Relaxed crystal structures

Zn2Mn2Nb2O9 (P-3c1), relaxed in r2SCAN+U:
{"group": "P-3c1", "cell": {"a": 5.243, "c": 14.353}, "sites": [["Zn", "4d", "1/3", "2/3", 0.2044], ["Mn", "4d", "1/3", "2/3", 0.4842], ["Nb", "4c", 0, 0, 0.1417], ["O", "6f", 0.2871, 0, 0.25], ["O", "12g", 0.0273, 0.3384, 0.5863]]}

ZnMn2O4 (I41/amd), relaxed in r2SCAN+U:
{"group": "I4_1/amd", "origin": 2, "cell": {"a": 5.721, "c": 9.265}, "sites": [["Zn", "4a", 0, 0.75, 0.125], ["Mn", "8d", 0, 0, 0.5], ["O", "16h", 0, 0.4763, 0.2546]]}

MnNbO4 (I41md), relaxed in r2SCAN+U:
{"group": "I4_1md", "cell": {"a": 6.727, "c": 5.96}, "sites": [["Mn", "4a", 0, 0, 0], ["Nb", "4a", 0, 0, 0.5083], ["O", "8b", 0, 0.3148, 0.0028], ["O", "8b", 0, 0.3028, 0.4982]]}

Mn2NbO6 (P42nm), relaxed in r2SCAN+U:
{"group": "P4_2nm", "cell": {"a": 4.622, "c": 8.87}, "sites": [["Mn", "2a", 0, 0, 0], ["Mn", "2a", 0, 0, 0.3317], ["Nb", "2a", 0, 0, 0.665], ["O", "4c", 0.3121, 0.3121, 0.992], ["O", "4c", 0.2983, 0.2983, 0.3302], ["O", "4c", 0.3094, 0.3094, 0.6647]]}

Mn3Nb2O10 (P42/mnm), relaxed in r2SCAN+U:
{"group": "P4_2/mnm", "cell": {"a": 4.655, "c": 14.888}, "sites": [["Mn", "2a", 0, 0, 0], ["Mn", "4e", 0, 0, 0.197], ["Nb", "4e", 0, 0, 0.3949], ["O", "4f", 0.298, 0.298, 0], ["O", "8j", 0.3077, 0.3077, 0.4036], ["O", "8j", 0.3107, 0.3107, 0.2021]]}

ZnMnO2 (I-42d), relaxed in r2SCAN:
{"group": "I-42d", "cell": {"a": 4.656, "c": 9.106}, "sites": [["Mn", "4a", 0, 0, 0], ["Zn", "4b", 0, 0, 0.5], ["O", "8d", 0.2614, 0.25, 0.125]]}

MnNbO4 (Cc), relaxed in r2SCAN+U:
{"group": "Cc", "cell": {"a": 9.467, "b": 9.476, "c": 10.136, "beta": 117.19}, "sites": [["Mn", "4a", 0, 0.1222, 0], ["Mn", "4a", 0.0042, 0.3736, 0.5173], ["Mn", "4a", 0.3346, 0.3729, 0.1733], ["Nb", "4a", 0.1613, 0.3882, 0.8453], ["Nb", "4a", 0.1819, 0.1154, 0.3384], ["Nb", "4a", 0.3324, 0.1497, 0.6781], ["O", "4a", 0.0115, 0.0332, 0.8388], ["O", "4a", 0.0147, 0.4641, 0.3421], ["O", "4a", 0.1548, 0.2786, 0.0083], ["O", "4a", 0.1574, 0.219, 0.5061], ["O", "4a", 0.1801, 0.4671, 0.6761], ["O", "4a", 0.1904, 0.0121, 0.1816], ["O", "4a", 0.3077, 0.2682, 0.3281], ["O", "4a", 0.3261, 0.2278, 0.8475], ["O", "4a", 0.3466, 0.0323, 0.5114], ["O", "4a", 0.3495, 0.4731, 0.007], ["O", "4a", 0.484, 0.2866, 0.6684], ["O", "4a", 0.4954, 0.2176, 0.18]]}

MnNbO4 (I41md), relaxed in r2SCAN+U:
{"group": "I4_1md", "cell": {"a": 6.714, "c": 17.904}, "sites": [["Mn", "4a", 0, 0, 0], ["Mn", "4a", 0, 0, 0.1603], ["Mn", "4a", 0, 0, 0.494], ["Nb", "4a", 0, 0, 0.3231], ["Nb", "4a", 0, 0, 0.6653], ["Nb", "4a", 0, 0, 0.836], ["O", "8b", 0, 0.3117, 0.9954], ["O", "8b", 0, 0.314, 0.1647], ["O", "8b", 0, 0.3033, 0.3305], ["O", "8b", 0, 0.3127, 0.4942], ["O", "8b", 0, 0.3027, 0.6631], ["O", "8b", 0, 0.3061, 0.8272]]}
